Relaxed structures from a DFT study of Ga on In's site in InAl7N8 (Cm)

They can include metastable forms and reference structures, such as a clean host or a free molecule. Learned potentials proposed many of the starting structures, and made any amorphous part.

A periodic cell (Al28GaIn3N32), relaxed in r2SCAN:
64
Lattice="-5.0701 6.3149 5.4776 5.0701 6.3149 -5.4776 -5.1002 6.3149 -5.4806" pbc="T T T"
Al -0.031 11.057 -8.228
N -0.726 9.492 -7.458
Al -2.619 9.481 -7.314
Al -2.519 12.63 -7.309
N -0.596 12.63 -7.287
Al -2.619 15.778 -7.314
Ga -5.091 6.314 -5.472
N -3.143 6.314 -5.471
N 1.904 6.316 -5.452
Al -5.112 9.444 -5.454
N -3.162 9.48 -5.457
In -0.008 9.479 -5.482
N 2.116 9.462 -5.466
In -5.094 12.629 -5.486
N -2.977 12.63 -5.475
Al -5.111 15.816 -5.454
N -3.162 15.78 -5.457
Al -0.034 6.315 -5.447
Al -0.028 12.63 -5.431
N -0.703 7.777 -4.485
N -5.698 7.885 -4.544
Al -2.59 7.88 -4.536
Al 2.566 7.873 -4.54
N -5.745 10.917 -4.467
Al -2.547 11.055 -4.519
Al -2.546 14.204 -4.519
N -5.745 14.343 -4.468
N -5.698 17.374 -4.542
N -0.664 11.172 -4.435
Al -5.101 7.887 -2.751
N -3.19 4.718 -2.713
Al -0.023 4.754 -2.743
N 1.905 4.757 -2.735
N -3.189 7.911 -2.713
Al -0.022 7.875 -2.742
N 1.905 7.873 -2.734
Al -5.104 11.035 -2.718
N -3.178 11.047 -2.704
Al -0.012 11.079 -2.684
Al -5.104 14.224 -2.718
N -3.178 14.214 -2.704
N -0.714 6.315 -1.967
N -5.796 9.452 -1.98
Al -2.501 3.159 -1.827
N -0.579 3.164 -1.82
Al -2.604 6.315 -1.829
Al -2.501 9.471 -1.828
N -0.58 9.466 -1.82
Al -7.63 12.63 -1.809
N -5.699 12.63 -1.808
Al -2.574 12.63 -1.8
N -0.656 12.63 -1.805
N -3.14 6.315 0.031
In -5.077 9.465 -0.004
N -2.953 9.483 0.011
Al -7.66 11.064 0.942
Al -2.504 11.072 0.936
Al -2.528 4.728 0.961
N -5.733 7.773 1.042
Al -2.527 7.902 0.961
N -5.773 11.167 0.992
N -3.169 4.749 2.767
Al -5.082 7.866 2.794
N -3.169 7.881 2.767

A periodic cell (Al28GaIn3N32, charge +2), relaxed in r2SCAN:
64
Lattice="-5.0701 6.3149 5.4776 5.0701 6.3149 -5.4776 -5.1002 6.3149 -5.4806" pbc="T T T"
N -0.83 11.792 -9.741
N -0.829 13.477 -9.743
Al -0.021 11.164 -8.109
N -0.712 9.531 -7.501
Al -2.597 9.493 -7.352
Al -2.598 15.77 -7.352
Al -2.523 12.632 -7.254
N -0.602 12.632 -7.11
N -3.158 9.474 -5.473
In 0.014 9.472 -5.504
N -3.158 15.788 -5.473
N 2.169 9.405 -5.443
N -3.004 12.632 -5.433
N -0.714 7.784 -4.509
Al 2.448 7.77 -4.516
Al -2.584 7.889 -4.529
N -5.736 10.883 -4.48
Al -2.524 11.065 -4.504
Al -2.523 14.197 -4.503
N -5.735 14.378 -4.481
N -0.649 11.144 -4.437
Al -0.036 4.78 -2.77
Al -0.037 7.851 -2.771
N -3.198 4.726 -2.712
N 1.87 4.776 -2.701
N -3.199 7.907 -2.712
N 1.87 7.857 -2.702
Al -5.077 11.012 -2.732
N -3.169 11.037 -2.711
Al 0.005 11.058 -2.717
Al -5.077 14.25 -2.733
N -3.169 14.225 -2.711
Al -5.093 7.786 -2.632
N -0.728 6.316 -1.963
N -5.783 9.418 -2.021
Al -7.586 12.631 -1.874
N -5.691 12.631 -1.88
N -0.674 12.631 -1.887
Al -2.508 3.149 -1.825
N -0.586 3.169 -1.848
Al -2.603 6.317 -1.813
Al -2.508 9.484 -1.825
N -0.587 9.463 -1.85
Al -2.611 12.631 -1.81
Al 0.097 3.355 -0.145
Al 0.098 9.274 -0.149
In -0.005 6.314 -0.001
In -5.056 9.475 -0.025
N -2.901 9.544 0.035
N -8.139 12.631 -0.031
Al -5.171 12.631 -0.023
N -3.282 12.632 -0.029
Al -5.069 6.317 0.124
N -3.11 6.317 0.056
Al -7.653 11.059 0.948
Al -2.524 4.704 0.958
N -5.718 7.803 1.041
Al -2.524 7.93 0.958
N -5.783 11.163 0.97
Al -2.623 11.179 0.962
N -3.159 4.741 2.759
Al -5.064 7.89 2.761
N -3.158 7.893 2.759
Ga -4.906 6.314 5.253

A periodic cell (Al28GaIn3N32, charge -2), relaxed in r2SCAN:
64
Lattice="-5.0701 6.3149 5.4776 5.0701 6.3149 -5.4776 -5.1002 6.3149 -5.4806" pbc="T T T"
Al -0.04 11.069 -8.256
N -0.724 9.49 -7.463
Al -2.611 9.463 -7.307
Al -2.503 12.63 -7.286
N -0.584 12.631 -7.272
Al -2.613 15.797 -7.305
N -2.267 6.305 -5.472
N 1.793 6.315 -5.45
In 0.008 9.507 -5.499
N 2.11 9.472 -5.482
In -5.091 12.629 -5.462
N -2.975 12.63 -5.458
Al -0.288 6.312 -5.428
Al -5.116 9.373 -5.441
N -3.148 9.462 -5.449
Al -0.018 12.629 -5.424
N -3.149 15.797 -5.447
Al -5.116 15.885 -5.444
N -5.817 7.911 -4.495
Al -2.499 7.868 -4.54
Al 2.487 7.853 -4.541
N -5.742 10.893 -4.502
Al -2.534 11.047 -4.515
Al -2.532 14.212 -4.513
N -5.739 14.368 -4.503
N -5.798 17.363 -4.508
N -0.594 7.895 -4.392
N -0.656 11.178 -4.444
Al -5.113 7.88 -2.775
Al -5.098 11.019 -2.759
Al -5.097 14.24 -2.76
N -3.182 4.724 -2.726
Al 0.018 4.726 -2.681
N 1.922 4.758 -2.685
N -3.184 7.904 -2.725
Al 0.014 7.901 -2.683
N 1.917 7.873 -2.681
N -3.195 11.005 -2.726
Al -0.033 11.111 -2.663
N -3.194 14.254 -2.725
N -0.703 6.313 -1.951
N -5.795 9.458 -1.978
N -5.619 12.63 -1.961
N -0.847 12.627 -1.923
N -0.576 3.14 -1.793
Al -2.494 3.161 -1.831
Al -2.597 6.314 -1.842
Al -2.494 9.469 -1.833
N -0.576 9.488 -1.796
Al -7.591 12.63 -1.799
Al -2.696 12.629 -1.799
N -3.129 6.315 0.024
In -5.054 9.434 -0.017
N -2.951 9.475 -0.005
Al -7.556 11.064 0.944
Al -2.572 11.096 0.933
Al -2.52 4.717 0.954
N -5.724 7.764 1.036
Al -2.517 7.913 0.954
N -5.655 11.043 1.089
N -3.169 4.755 2.753
Al -5.1 7.831 2.82
N -3.166 7.877 2.751
Ga -5.015 6.335 5.4

A periodic cell (Al56GaIn7N64), relaxed in r2SCAN:
128
Lattice="-10.1702 -6.3149 -0.003 10.1702 -6.3149 0.003 0.0301 -6.3149 10.9582" pbc="T T T"
Ga 0.003 -12.629 0.009
In -5.079 -9.467 0.006
N -2.958 -9.482 0.012
Al -0.021 -9.505 0.026
N 1.925 -9.472 0.024
N -8.206 -6.315 0.005
Al -5.106 -6.314 0.033
N -3.153 -6.315 0.03
In -0.001 -6.315 0.004
N 2.111 -6.315 0.007
Al 5.053 -6.315 0.037
N 6.994 -6.315 0.029
In -5.078 -3.163 0.005
N 1.925 -3.158 0.024
N -2.958 -3.148 0.012
Al -0.021 -3.124 0.026
Al -2.516 -11.075 0.939
N -0.613 -11.052 0.946
Al 2.506 -11.065 0.946
Al -7.664 -7.88 0.943
Al 7.655 -7.869 0.942
N -0.613 -1.577 0.946
N -0.654 -8.029 1.01
Al -2.532 -7.902 0.955
Al 2.543 -7.894 0.955
N -5.773 -7.769 1.003
N 4.421 -7.783 1.016
N -5.774 -4.861 1.003
N 4.421 -4.847 1.016
Al -2.532 -4.728 0.955
Al 2.543 -4.736 0.955
N -0.654 -4.6 1.01
Al -0.008 -11.056 2.73
Al -5.107 -7.873 2.747
Al 10.162 -7.889 2.733
N -3.167 -11.072 2.751
Al 5.064 -11.072 2.75
N 1.904 -11.033 2.764
N -8.266 -7.911 2.761
N -3.186 -7.876 2.757
Al -0.006 -7.916 2.753
N 1.906 -7.911 2.765
Al 5.082 -7.875 2.753
N 7.004 -7.873 2.754
N -3.186 -4.754 2.757
Al 5.082 -4.754 2.753
Al -0.006 -4.713 2.753
N 1.907 -4.719 2.765
N -0.709 -9.486 3.503
N -5.798 -6.315 3.523
N 4.383 -6.315 3.524
N -0.709 -3.144 3.504
Al -2.6 -9.475 3.644
Al 7.57 -9.47 3.647
Al -2.498 -6.315 3.649
Al -2.489 -12.63 3.652
N -0.572 -12.63 3.665
Al 2.483 -12.63 3.653
Al -7.58 -9.471 3.65
N -5.656 -9.472 3.66
Al 2.59 -9.473 3.653
N 4.514 -9.472 3.663
N -0.574 -6.315 3.663
Al 2.491 -6.315 3.651
In -5.066 -12.63 5.477
N -2.954 -12.63 5.484
Al -0.009 -12.63 5.515
N 1.945 -12.63 5.507
N -8.043 -9.472 5.482
Al -5.092 -9.472 5.514
N -3.137 -9.468 5.502
In 0.012 -9.467 5.474
N 2.127 -9.472 5.485
Al 5.078 -9.472 5.517
N 7.034 -9.477 5.505
In -5.064 -6.315 5.475
N -2.951 -6.315 5.482
Al -0.006 -6.314 5.522
N 1.945 -6.315 5.504
In 0.012 -3.163 5.474
Al -2.525 -14.208 6.434
Al 2.563 -14.21 6.437
Al -2.525 -11.051 6.434
Al 7.651 -11.057 6.442
Al -7.61 -11.048 6.434
Al 2.563 -11.049 6.436
Al -2.518 -7.888 6.439
Al 2.56 -7.896 6.437
N -0.646 -14.097 6.493
N -0.646 -11.162 6.493
N -5.73 -10.937 6.494
N 4.445 -10.937 6.497
N -5.725 -8.007 6.495
N 4.439 -8.007 6.497
N -0.639 -7.771 6.518
N -0.64 -4.858 6.518
N -3.168 -14.225 8.245
Al 0.008 -14.191 8.236
N 1.923 -14.192 8.244
Al 5.1 -14.221 8.241
N -8.246 -11.066 8.242
Al 0.008 -11.068 8.236
N 1.923 -11.068 8.243
Al -5.088 -11.034 8.24
N -3.168 -11.035 8.246
Al 5.1 -11.037 8.241
N -3.148 -7.901 8.25
N 1.925 -7.879 8.245
Al 5.082 -7.91 8.243
Al 10.183 -11.078 8.275
N 7.023 -11.043 8.253
Al 0.013 -7.867 8.271
N -0.693 -12.63 9.004
N -5.772 -9.468 9.006
N 4.398 -9.477 9.009
Al -2.475 -15.787 9.134
N -0.558 -15.784 9.142
Al 2.507 -15.785 9.134
Al -7.602 -12.63 9.149
Al -2.581 -12.63 9.133
Al 2.605 -12.63 9.133
N 4.524 -12.629 9.144
Al -2.475 -9.472 9.134
N -0.558 -9.475 9.142
Al 2.507 -9.475 9.133
N -0.635 -6.315 9.145
N -5.668 -12.629 9.155
Al 7.618 -12.63 9.165

A periodic cell (Al28GaIn3N32), relaxed in HSE06:
64
Lattice="-5.0701 6.3149 5.4776 5.0701 6.3149 -5.4776 -5.1002 6.3149 -5.4806" pbc="T T T"
Al -0.027 11.058 -8.229
N -0.722 9.494 -7.45
Al -2.618 9.48 -7.313
Al -2.517 12.63 -7.306
N -0.594 12.63 -7.287
Al -2.618 15.779 -7.313
Ga -5.088 6.315 -5.476
N -3.129 6.315 -5.473
N 1.897 6.314 -5.452
Al -5.113 9.444 -5.453
N -3.163 9.48 -5.458
In -0.008 9.479 -5.48
N 2.108 9.462 -5.467
In -5.094 12.63 -5.482
N -2.984 12.63 -5.473
Al -5.114 15.815 -5.453
N -3.164 15.78 -5.458
Al -0.041 6.315 -5.448
Al -0.031 12.63 -5.43
N -0.699 7.782 -4.485
N -5.704 7.89 -4.539
Al -2.588 7.883 -4.536
Al 2.56 7.871 -4.542
N -5.745 10.923 -4.472
Al -2.548 11.055 -4.519
Al -2.549 14.205 -4.519
N -5.745 14.336 -4.471
N -5.704 17.371 -4.54
N -0.663 11.166 -4.44
Al -5.098 7.887 -2.75
N -3.185 4.719 -2.713
Al -0.022 4.755 -2.74
N 1.906 4.758 -2.731
N -3.185 7.911 -2.713
Al -0.022 7.875 -2.74
N 1.907 7.872 -2.732
Al -5.104 11.031 -2.721
N -3.176 11.044 -2.703
Al -0.011 11.076 -2.687
Al -5.104 14.228 -2.721
N -3.176 14.214 -2.703
N -0.71 6.315 -1.959
N -5.793 9.451 -1.973
Al -2.5 3.159 -1.826
N -0.578 3.164 -1.82
Al -2.603 6.315 -1.826
Al -2.499 9.47 -1.825
N -0.578 9.466 -1.819
Al -7.625 12.63 -1.813
N -5.693 12.63 -1.814
Al -2.577 12.629 -1.798
N -0.659 12.629 -1.816
N -3.144 6.315 0.032
In -5.079 9.466 -0.003
N -2.962 9.483 0.012
Al -7.659 11.062 0.941
Al -2.51 11.073 0.937
Al -2.529 4.728 0.959
N -5.734 7.778 1.038
Al -2.529 7.902 0.959
N -5.769 11.163 0.992
N -3.167 4.748 2.766
Al -5.081 7.868 2.79
N -3.167 7.882 2.766

A periodic cell (Al28GaIn3N32, charge +2), relaxed in HSE06:
64
Lattice="-5.0701 6.3149 5.4776 5.0701 6.3149 -5.4776 -5.1002 6.3149 -5.4806" pbc="T T T"
N -0.83 11.797 -9.74
N -0.83 13.47 -9.741
Al -0.023 11.162 -8.113
N -0.708 9.529 -7.496
Al -2.591 15.776 -7.35
Al -2.593 9.487 -7.35
Al -2.517 12.631 -7.265
N -0.595 12.632 -7.107
N -3.161 9.47 -5.471
In 0.016 9.473 -5.509
In -5.107 12.631 -5.47
N -3.16 15.793 -5.472
N 2.161 9.401 -5.441
N -3.005 12.631 -5.443
N -0.711 7.792 -4.511
Al 2.45 7.769 -4.509
Al -2.583 7.883 -4.526
N -5.735 10.875 -4.489
Al -2.526 11.065 -4.507
Al -2.527 14.196 -4.507
N -5.736 14.386 -4.489
N -0.65 11.139 -4.444
Al -0.042 4.78 -2.771
Al -0.041 7.854 -2.772
N -3.197 4.727 -2.708
N 1.865 4.77 -2.696
N -3.196 7.906 -2.708
N 1.866 7.863 -2.695
Al -5.08 11.013 -2.738
N -3.17 11.037 -2.713
Al 0.004 11.062 -2.723
Al -5.081 14.25 -2.738
N -3.17 14.225 -2.713
Al -5.092 7.786 -2.636
N -0.718 6.317 -1.951
N -5.776 9.419 -2.019
Al -7.583 12.632 -1.872
N -5.687 12.631 -1.878
N -0.671 12.63 -1.882
Al -2.512 3.147 -1.822
N -0.587 3.165 -1.847
Al -2.596 6.316 -1.812
Al -2.511 9.486 -1.821
N -0.586 9.467 -1.846
Al -2.611 12.631 -1.811
Al 0.097 3.342 -0.145
Al 0.099 9.287 -0.145
In -5.054 9.475 -0.031
N -2.908 9.548 0.038
N -8.144 12.631 -0.033
Al -5.175 12.632 -0.021
N -3.282 12.632 -0.026
Al -5.063 6.316 0.129
N -3.106 6.316 0.054
Al -2.527 4.701 0.956
N -5.721 7.808 1.033
Al -2.527 7.931 0.956
Al -7.653 11.065 0.952
N -5.78 11.156 0.967
Al -2.62 11.18 0.969
N -3.159 4.742 2.758
Al -5.067 7.885 2.755
N -3.159 7.891 2.758
Ga -4.909 6.316 5.259

A periodic cell (Al28GaIn3N32, charge -2), relaxed in HSE06:
64
Lattice="-5.0701 6.3149 5.4776 5.0701 6.3149 -5.4776 -5.1002 6.3149 -5.4806" pbc="T T T"
Al -0.045 11.073 -8.265
N -0.721 9.496 -7.461
Al -2.611 9.467 -7.309
Al -2.501 12.631 -7.282
N -0.582 12.629 -7.267
Al -2.612 15.792 -7.307
N 1.791 6.315 -5.45
N -3.143 9.468 -5.45
In 0.012 9.509 -5.503
N 2.11 9.472 -5.486
In -5.089 12.63 -5.462
N -2.977 12.629 -5.452
Al -0.297 6.311 -5.427
Al -5.112 9.362 -5.438
N -3.144 15.793 -5.449
Al -5.111 15.895 -5.439
N -5.821 7.898 -4.504
Al -2.503 7.865 -4.545
Al 2.484 7.853 -4.54
N -5.734 10.892 -4.507
Al -2.53 11.047 -4.506
Al -2.529 14.211 -4.506
N -5.732 14.368 -4.508
N -5.8 17.377 -4.517
N -0.594 7.901 -4.392
N -0.649 11.174 -4.442
Al -5.12 7.874 -2.783
Al -5.103 11.017 -2.757
Al -5.1 14.244 -2.759
N -3.185 4.73 -2.726
Al 0.015 4.725 -2.679
N 1.919 4.763 -2.683
N -3.189 7.899 -2.728
Al 0.008 7.903 -2.682
N 1.911 7.868 -2.679
N -3.2 11 -2.722
Al -0.035 11.117 -2.656
N -3.197 14.257 -2.722
N -5.792 9.451 -1.977
N -5.622 12.632 -1.965
N -0.702 6.314 -1.946
N -0.854 12.626 -1.912
N -0.576 3.138 -1.789
Al -2.495 3.165 -1.834
Al -2.598 6.315 -1.838
Al -2.495 9.462 -1.837
N -0.576 9.491 -1.79
Al -7.603 12.63 -1.8
Al -2.702 12.629 -1.801
N -3.127 6.315 0.028
In -5.05 9.431 -0.024
N -2.951 9.476 -0.009
N -7.327 12.619 0.003
Al -5.086 6.315 0.059
Al -2.511 7.915 0.949
Al -7.559 11.066 0.943
Al -2.573 11.097 0.934
Al -2.514 4.715 0.952
N -5.718 7.77 1.039
N -5.655 11.037 1.091
N -3.17 4.746 2.749
N -3.165 7.885 2.745
Al -5.1 7.824 2.829
Ga -4.995 6.336 5.393

A periodic cell (Al28GaIn3N32), relaxed in DD-RSH-CAM:
64
Lattice="-5.0701 6.3149 5.4776 5.0701 6.3149 -5.4776 -5.1002 6.3149 -5.4806" pbc="T T T"
Al -0.027 11.057 -8.229
N -0.722 9.494 -7.453
Al -2.617 9.48 -7.314
Al -2.516 12.63 -7.305
N -0.595 12.63 -7.288
Al -2.617 15.779 -7.314
Ga -5.089 6.315 -5.476
N -3.127 6.315 -5.473
N 1.898 6.314 -5.452
Al -5.114 9.444 -5.452
N -3.161 9.48 -5.458
In -0.011 9.478 -5.48
N 2.109 9.461 -5.467
In -5.096 12.63 -5.481
N -2.984 12.63 -5.473
Al -5.114 15.815 -5.452
N -3.162 15.78 -5.458
Al -0.041 6.315 -5.446
Al -0.032 12.63 -5.428
N -0.698 7.78 -4.484
N -5.705 7.891 -4.537
Al -2.586 7.882 -4.536
Al 2.56 7.873 -4.542
N -5.746 10.92 -4.471
Al -2.547 11.057 -4.519
Al -2.548 14.203 -4.519
N -5.746 14.339 -4.47
N -5.705 17.369 -4.538
N -0.664 11.168 -4.439
Al -5.098 7.888 -2.75
N -3.185 4.72 -2.713
Al -0.023 4.756 -2.74
N 1.907 4.758 -2.731
N -3.185 7.91 -2.713
Al -0.023 7.874 -2.74
N 1.907 7.872 -2.732
Al -5.105 11.03 -2.723
N -3.177 11.044 -2.703
Al -0.011 11.076 -2.689
Al -5.105 14.23 -2.722
N -3.177 14.214 -2.703
N -0.71 6.315 -1.961
N -5.793 9.451 -1.975
Al -2.5 3.159 -1.825
N -0.579 3.163 -1.82
Al -2.602 6.315 -1.827
Al -2.499 9.47 -1.824
N -0.579 9.466 -1.819
Al -7.625 12.63 -1.814
N -5.693 12.63 -1.814
Al -2.577 12.629 -1.799
N -0.659 12.629 -1.819
N -3.142 6.315 0.032
In -5.082 9.466 -0.003
N -2.962 9.483 0.012
Al -7.657 11.063 0.941
Al -2.51 11.071 0.937
Al -2.528 4.725 0.959
N -5.735 7.776 1.038
Al -2.528 7.904 0.959
N -5.769 11.165 0.994
N -3.167 4.748 2.766
Al -5.081 7.868 2.789
N -3.168 7.882 2.766

A periodic cell (Al28GaIn3N32, charge +2), relaxed in DD-RSH-CAM:
64
Lattice="-5.0701 6.3149 5.4776 5.0701 6.3149 -5.4776 -5.1002 6.3149 -5.4806" pbc="T T T"
N -0.835 11.795 -9.734
N -0.835 13.472 -9.735
Al -0.024 11.166 -8.11
N -0.707 9.531 -7.499
Al -2.592 9.489 -7.353
Al -2.59 15.774 -7.353
Al -2.516 12.631 -7.264
N -0.596 12.632 -7.103
N -3.158 9.472 -5.473
In 0.012 9.474 -5.506
N -3.157 15.79 -5.474
N 2.161 9.398 -5.44
N -3.003 12.631 -5.444
N -0.713 7.789 -4.511
Al 2.448 7.764 -4.508
Al -2.583 7.882 -4.527
N -5.734 10.875 -4.491
Al -2.524 11.069 -4.505
Al -2.525 14.193 -4.505
N -5.735 14.386 -4.49
N -0.651 11.143 -4.441
Al -0.043 4.782 -2.773
Al -0.042 7.851 -2.774
N -3.198 4.727 -2.708
N 1.864 4.77 -2.696
N -3.197 7.906 -2.707
N 1.865 7.863 -2.695
Al -5.08 11.011 -2.74
N -3.169 11.038 -2.713
Al 0.005 11.062 -2.723
N -3.17 14.225 -2.713
Al -5.081 14.252 -2.74
Al -5.093 7.782 -2.632
N -0.719 6.317 -1.954
N -5.775 9.417 -2.022
Al -7.583 12.632 -1.873
N -5.688 12.631 -1.879
N -0.668 12.63 -1.88
Al -2.511 3.146 -1.821
N -0.586 3.167 -1.849
Al -2.595 6.316 -1.813
Al -2.51 9.487 -1.82
N -0.585 9.466 -1.847
Al -2.609 12.631 -1.811
Al 0.103 3.354 -0.152
Al 0.104 9.275 -0.152
In -0.007 6.316 0.009
In -5.058 9.474 -0.029
N -2.908 9.55 0.039
N -8.145 12.631 -0.034
Al -5.176 12.632 -0.02
N -3.284 12.632 -0.027
Al -5.064 6.316 0.131
N -3.104 6.316 0.054
Al -2.524 4.698 0.956
N -5.722 7.805 1.036
Al -2.525 7.934 0.956
Al -7.653 11.065 0.951
N -5.783 11.159 0.967
Al -2.622 11.185 0.97
N -3.158 4.741 2.757
Al -5.066 7.884 2.755
N -3.159 7.892 2.757
Ga -4.914 6.316 5.269

A periodic cell (Al28GaIn3N32, charge -2), relaxed in DD-RSH-CAM:
64
Lattice="-5.0701 6.3149 5.4776 5.0701 6.3149 -5.4776 -5.1002 6.3149 -5.4806" pbc="T T T"
Al -0.045 11.071 -8.263
N -0.72 9.494 -7.461
Al -2.609 9.468 -7.31
Al -2.503 12.631 -7.281
N -0.584 12.629 -7.268
Al -2.61 15.791 -7.308
N 1.796 6.315 -5.45
N -3.14 9.468 -5.451
In 0.01 9.507 -5.5
N 2.11 9.472 -5.486
In -5.091 12.63 -5.462
N -2.976 12.629 -5.452
Al -0.3 6.311 -5.424
Al -5.112 9.367 -5.438
Al -0.017 12.631 -5.418
N -3.14 15.792 -5.449
Al -5.112 15.89 -5.439
N -5.821 7.904 -4.501
Al -2.498 7.865 -4.544
Al 2.485 7.856 -4.539
N -5.734 10.891 -4.505
Al -2.528 11.049 -4.506
Al -2.528 14.209 -4.506
N -5.732 14.368 -4.506
N -5.8 17.37 -4.514
N -0.595 7.898 -4.39
N -0.649 11.176 -4.444
Al -5.121 7.876 -2.782
Al -5.102 11.018 -2.758
Al -5.1 14.243 -2.76
N -3.185 4.73 -2.726
Al 0.014 4.726 -2.68
N 1.918 4.763 -2.682
N -3.189 7.899 -2.729
Al 0.008 7.902 -2.684
N 1.91 7.868 -2.679
N -3.2 11.002 -2.723
Al -0.035 11.116 -2.659
N -3.197 14.256 -2.722
N -5.791 9.453 -1.978
N -5.622 12.632 -1.966
N -0.702 6.314 -1.948
N -0.851 12.627 -1.915
N -0.578 3.138 -1.79
Al -2.496 3.165 -1.833
Al -2.597 6.315 -1.839
Al -2.495 9.463 -1.837
N -0.577 9.491 -1.791
Al -7.6 12.63 -1.8
Al -2.698 12.629 -1.803
N -3.126 6.315 0.028
In -5.051 9.433 -0.021
N -2.951 9.476 -0.01
N -7.329 12.619 0.002
Al -2.509 7.917 0.949
Al -7.555 11.067 0.943
Al -2.572 11.094 0.935
Al -2.512 4.713 0.952
N -5.719 7.768 1.038
N -5.656 11.04 1.092
N -3.169 4.745 2.748
N -3.163 7.886 2.744
Al -5.1 7.825 2.825
Ga -5.025 6.335 5.396
